Relaxed structures from a DFT study of NiSi2 (Fm-3m)

They can include metastable forms and reference structures, such as a clean host or a free molecule. Learned potentials proposed many of the starting structures, and made any amorphous part.

A crystal (NiSi2), relaxed in rev-vdW-DF2:
3
Lattice="0 2.7187 2.7187 2.7187 0 2.7187 2.7187 2.7187 0" pbc="T T T"
Ni 0 0 0
Si 1.359 1.359 1.359
Si 4.078 4.078 4.078

A crystal (NiSi2), relaxed in r2SCAN+rVV10:
3
Lattice="0 2.6883 2.6883 2.6883 0 2.6883 2.6883 2.6883 0" pbc="T T T"
Ni 0 0 0
Si 1.344 1.344 1.344
Si 4.032 4.032 4.032

A crystal (NiSi2), relaxed in optB88-vdW:
3
Lattice="0 2.7316 2.7316 2.7316 0 2.7316 2.7316 2.7316 0" pbc="T T T"
Ni 0 0 0
Si 1.366 1.366 1.366
Si 4.097 4.097 4.097

A crystal (NiSi2), relaxed in RPBE:
3
Lattice="0 2.7393 2.7393 2.7393 0 2.7393 2.7393 2.7393 0" pbc="T T T"
Ni 0 0 0
Si 1.37 1.37 1.37
Si 4.109 4.109 4.109
